Relaxed structures: Fm-3m PtIn2(111) on P63mc Ru7B3(10-10)

2 cells of PtIn2(111) on 1 of Ru7B3(10-10), with [10-1] along [0001]; the film is strained by +4.1% and −4.7% in the plane and +1.1% along its normal. The learned potential PET-MAD placed the film on the substrate, for up to three pairs of terminations. DFT then relaxed up to 6 Å on each side of the interface, with the rest of the substrate held and the rest of the film rigid, and the same atoms of each slab alone.

The interface (12 B, 16 In, 8 Pt and 28 Ru atoms), relaxed in r2SCAN+rVV10:
64
Lattice="4.6995 0 0 0 7.4536 0 0 0 40.32" pbc="T T F"
Ru 4.494 3.723 7.24
Ru 3.14 1.412 7.469
B 1.051 2.009 7.499
B 1.043 5.44 7.493
Ru 3.135 6.035 7.465
Ru 0.876 7.452 8.111
Ru 2.194 3.724 8.386
B 3.547 7.448 8.891
Ru 4.657 2.343 9.406
Ru 4.656 5.108 9.403
Ru 2.295 1.428 9.96
Ru 2.293 6.022 9.961
B 1.32 3.728 10.363
Ru 0.004 0 10.709
Ru 3.165 3.726 11.348
B 3.594 1.61 11.636
B 3.594 5.843 11.636
Ru 0.83 2.366 12.07
Ru 0.83 5.087 12.07
Ru 2.355 0 12.3
Ru 0.005 0 13.411
Ru 3.173 2.378 13.658
Ru 3.168 5.083 13.667
B 1.247 1.595 14.074
B 1.237 5.855 14.081
Ru 0.846 3.726 14.38
Ru 2.327 7.445 15.03
B 3.681 3.731 15.336
Ru 4.662 1.429 15.773
Ru 4.668 6.041 15.786
Ru 2.297 2.363 16.345
Ru 2.311 5.096 16.378
B 1.154 0.008 16.918
Ru 4.602 3.742 17.258
Ru 3.244 0.015 17.573
B 3.42 2.063 18.203
B 3.453 5.426 18.219
Ru 0.75 1.447 18.382
Ru 0.781 6.048 18.416
Ru 2.227 3.74 18.599
In 4.599 3.704 20.123
In 2.491 0.022 20.178
Pt 0.134 1.157 21.131
Pt 2.216 4.91 21.105
In 2.447 2.363 22.055
In 4.628 6.076 22.067
In 0.059 1.242 23.87
In 2.334 4.979 23.854
Pt 2.398 2.44 24.804
Pt 0 6.16 24.82
In 0.022 3.61 25.756
In 2.372 7.337 25.756
In 2.373 2.483 27.57
In 0.023 6.21 27.57
Pt 0.024 3.669 28.526
Pt 2.374 7.395 28.526
In 0.024 1.123 29.473
In 2.373 4.85 29.473
In 0.023 3.713 31.282
In 2.373 7.44 31.282
Pt 0.022 1.184 32.242
Pt 2.372 4.911 32.242
In 2.373 2.377 33.11
In 0.023 6.104 33.11

The slab of P63mc Ru7B3(10-10) alone (12 B and 28 Ru atoms), relaxed in r2SCAN+rVV10:
40
Lattice="4.6995 0 0 0 7.4536 0 0 0 25.6" pbc="T T F"
Ru 4.494 3.723 7.179
Ru 3.14 1.412 7.408
B 1.051 2.009 7.438
B 1.043 5.44 7.432
Ru 3.135 6.035 7.404
Ru 0.876 7.452 8.05
Ru 2.194 3.724 8.325
B 3.547 7.448 8.83
Ru 4.657 2.343 9.345
Ru 4.656 5.108 9.343
Ru 2.295 1.428 9.899
Ru 2.293 6.022 9.901
B 1.32 3.728 10.302
Ru 0.004 0 10.648
Ru 3.165 3.726 11.287
B 3.594 1.61 11.575
B 3.594 5.843 11.575
Ru 0.83 2.366 12.009
Ru 0.83 5.087 12.009
Ru 2.355 0 12.239
Ru 0.005 0 13.35
Ru 3.187 2.389 13.599
Ru 3.187 5.064 13.599
B 1.246 1.608 14.02
B 1.246 5.846 14.02
Ru 0.857 3.727 14.32
Ru 2.339 0 14.958
B 3.714 3.727 15.351
Ru 4.633 1.442 15.699
Ru 4.633 6.011 15.699
Ru 2.286 2.343 16.268
Ru 2.286 5.111 16.268
B 1.196 0 16.738
Ru 4.399 3.727 17.413
Ru 3.225 0 17.635
Ru 0.769 1.338 18.218
B 3.307 2.053 18.218
B 3.308 5.4 18.218
Ru 0.769 6.115 18.218
Ru 1.947 3.727 18.449

The strained slab of Fm-3m PtIn2(111) alone (16 In and 8 Pt atoms), relaxed in r2SCAN+rVV10:
24
Lattice="4.6995 0 0 0 7.4536 0 0 0 25.92" pbc="T T F"
In 2.394 0.045 6.485
In 0.044 3.771 6.485
Pt 0.044 1.252 7.431
Pt 2.394 4.979 7.431
In 2.394 2.431 8.34
In 0.044 6.158 8.34
In 0.043 1.282 10.2
In 2.393 5.009 10.2
Pt 2.393 2.47 11.104
Pt 0.043 6.197 11.104
In 0.043 3.65 12.046
In 2.393 7.376 12.046
In 2.394 2.523 13.86
In 0.044 6.249 13.86
Pt 0.045 3.708 14.817
Pt 2.395 7.435 14.817
In 0.044 1.162 15.764
In 2.394 4.889 15.764
In 2.394 0.026 17.572
In 0.044 3.753 17.572
Pt 0.043 1.224 18.532
Pt 2.393 4.95 18.532
In 2.394 2.417 19.4
In 0.044 6.143 19.4

The interface (12 B, 16 In, 8 Pt and 28 Ru atoms), relaxed in r2SCAN+rVV10:
64
Lattice="4.6995 0 0 0 7.4536 0 0 0 40.32" pbc="T T F"
Ru 3.181 1.348 7.161
Ru 3.178 6.097 7.16
B 1.236 5.39 7.447
B 1.238 2.057 7.454
Ru 0.914 7.45 7.755
Ru 2.284 3.725 8.269
B 3.606 7.449 8.611
Ru 4.648 2.34 9.078
Ru 4.648 5.108 9.077
Ru 2.317 1.415 9.64
Ru 2.315 6.034 9.641
B 1.246 3.726 10.103
Ru 0.02 0 10.435
Ru 3.187 3.725 10.995
B 3.599 1.609 11.345
B 3.599 5.843 11.345
Ru 0.839 2.356 11.766
Ru 0.84 5.098 11.764
Ru 2.355 0 11.999
Ru 0.005 0 13.11
Ru 3.18 2.366 13.34
Ru 3.18 5.087 13.34
B 1.263 1.588 13.777
B 1.241 5.846 13.781
Ru 0.844 3.718 14.1
Ru 2.361 7.439 14.722
B 3.578 3.749 14.967
Ru 4.696 1.367 15.479
Ru 4.667 6.043 15.489
Ru 2.352 2.327 15.99
Ru 2.314 5.119 16.074
B 1.175 7.38 16.654
Ru 4.64 3.715 16.816
Ru 3.209 7.441 17.33
B 3.568 2.076 17.83
B 3.494 5.338 17.932
Ru 0.892 1.46 18.081
Ru 0.741 5.968 18.217
Ru 2.147 3.666 18.258
Ru 4.456 3.652 19.422
In 3.967 0.714 20.032
In 2.103 4.978 20.535
Pt 1.842 2.262 20.808
Pt 4.455 5.906 21.309
In 4.262 3.235 22.128
In 1.937 7.36 22.182
In 1.932 2.342 23.882
In 4.3 6.049 23.982
Pt 4.284 3.485 24.841
Pt 1.957 7.263 24.913
In 4.292 0.959 25.821
In 1.942 4.686 25.821
In 4.294 3.559 27.635
In 1.944 7.286 27.635
Pt 4.294 1.018 28.592
Pt 1.945 4.745 28.592
In 1.944 2.199 29.539
In 4.294 5.926 29.539
In 4.294 1.062 31.347
In 1.944 4.789 31.347
Pt 1.943 2.26 32.307
Pt 4.293 5.987 32.307
In 4.294 3.453 33.175
In 1.944 7.18 33.175

The slab of P63mc Ru7B3(10-10) alone (12 B and 28 Ru atoms), relaxed in r2SCAN+rVV10:
40
Lattice="4.6995 0 0 0 7.4536 0 0 0 25.6" pbc="T T F"
Ru 3.181 1.348 6.801
Ru 3.178 6.097 6.8
B 1.238 2.057 7.094
B 1.236 5.39 7.087
Ru 0.914 7.45 7.395
Ru 2.284 3.725 7.909
B 3.606 7.449 8.252
Ru 4.648 2.34 8.718
Ru 4.648 5.108 8.717
Ru 2.317 1.415 9.28
Ru 2.315 6.034 9.281
B 1.246 3.726 9.743
Ru 0.02 0 10.075
Ru 3.187 3.725 10.635
B 3.599 1.609 10.986
B 3.599 5.843 10.985
Ru 0.839 2.356 11.406
Ru 0.84 5.098 11.404
Ru 2.355 0 11.639
Ru 0.005 0 12.75
Ru 3.18 2.366 12.98
Ru 3.18 5.087 12.98
B 1.264 1.586 13.41
B 1.263 5.868 13.41
Ru 0.898 3.727 13.744
Ru 2.371 0 14.391
B 3.548 3.727 14.585
Ru 4.691 1.404 15.122
Ru 4.691 6.05 15.122
Ru 2.348 2.328 15.754
Ru 2.348 5.126 15.754
B 1.173 0 16.244
Ru 4.675 3.727 16.328
Ru 3.193 0.001 16.965
Ru 0.756 1.488 17.705
B 3.391 2.039 17.673
B 3.395 5.411 17.669
Ru 0.756 5.967 17.705
Ru 1.981 3.728 18.068
Ru 4.296 3.724 18.806

The interface (12 B, 16 In, 8 Pt and 28 Ru atoms), relaxed in r2SCAN+rVV10:
64
Lattice="4.6995 0 0 0 7.4536 0 0 0 40.32" pbc="T T F"
Ru 1.922 3.712 6.965
Ru 4.336 3.729 7.689
Ru 3.083 1.491 8.098
B 1.013 2.025 8.104
B 1.014 5.42 8.102
Ru 3.076 5.961 8.096
Ru 0.832 7.453 8.786
Ru 2.33 3.727 9.425
B 3.523 7.449 9.543
Ru 0.001 2.327 10.03
Ru 0.001 5.122 10.028
Ru 2.329 1.396 10.644
Ru 2.326 6.054 10.648
B 1.201 3.728 11.179
Ru 0.029 0 11.383
Ru 3.222 3.726 12.011
B 3.594 1.607 12.342
B 3.594 5.847 12.342
Ru 0.83 2.366 12.78
Ru 0.83 5.087 12.78
Ru 2.355 0 13.01
Ru 0.007 0.002 14.126
Ru 3.164 2.375 14.353
Ru 3.175 5.091 14.362
B 1.254 1.601 14.793
B 1.235 5.845 14.793
Ru 0.827 3.729 15.105
Ru 2.359 7.439 15.723
B 3.568 3.735 16.012
Ru 4.68 1.369 16.494
Ru 4.681 6.051 16.502
Ru 2.313 2.323 17.026
Ru 2.333 5.139 17.092
B 1.235 7.427 17.592
Ru 4.65 3.744 17.823
Ru 3.22 7.388 18.413
B 3.705 2.03 18.52
B 3.614 5.312 18.833
Ru 0.827 1.35 19.119
Ru 0.843 6.093 19.162
In 1.899 3.714 19.777
In 3.393 1 20.907
Pt 3.271 5.776 20.92
Pt 1.09 2.058 21.779
In 0.956 6.697 22.081
In 3.519 3.531 22.449
In 3.314 6.086 24.056
In 1.035 2.31 24.373
Pt 0.97 7.177 24.992
Pt 3.367 3.574 25.161
In 3.361 0.971 26.058
In 1.011 4.698 26.058
In 3.362 3.571 27.872
In 1.013 7.298 27.872
Pt 3.363 1.03 28.828
Pt 1.013 4.757 28.828
In 1.013 2.211 29.776
In 3.363 5.938 29.776
In 3.362 1.074 31.584
In 1.013 4.801 31.584
Pt 1.012 2.272 32.544
Pt 3.361 5.999 32.544
In 3.362 3.465 33.412
In 1.013 7.192 33.412

The slab of P63mc Ru7B3(10-10) alone (12 B and 28 Ru atoms), relaxed in r2SCAN+rVV10:
40
Lattice="4.6995 0 0 0 7.4536 0 0 0 25.6" pbc="T T F"
Ru 1.922 3.712 6.801
Ru 4.336 3.729 7.525
Ru 3.083 1.491 7.934
B 1.013 2.025 7.94
B 1.014 5.42 7.939
Ru 3.076 5.961 7.932
Ru 0.832 7.453 8.622
Ru 2.33 3.727 9.261
B 3.523 7.449 9.379
Ru 0.001 2.327 9.867
Ru 0.001 5.122 9.865
Ru 2.329 1.396 10.481
Ru 2.326 6.054 10.484
B 1.201 3.728 11.016
Ru 0.029 0 11.219
Ru 3.222 3.726 11.847
B 3.594 1.607 12.178
B 3.594 5.847 12.178
Ru 0.83 2.366 12.617
Ru 0.83 5.087 12.617
Ru 2.355 0 12.846
Ru 0.005 0 13.962
Ru 3.174 2.381 14.183
Ru 3.174 5.072 14.182
B 1.25 1.605 14.631
B 1.25 5.849 14.631
Ru 0.845 3.727 14.962
Ru 2.363 0 15.562
B 3.55 3.727 15.885
Ru 4.647 1.408 16.3
Ru 4.647 6.045 16.3
Ru 2.294 2.305 16.899
Ru 2.294 5.149 16.899
B 1.202 0 17.385
Ru 4.623 3.727 17.654
Ru 3.211 0 18.269
B 3.555 2.113 18.548
B 3.555 5.34 18.548
Ru 0.778 1.369 18.821
Ru 0.778 6.084 18.821
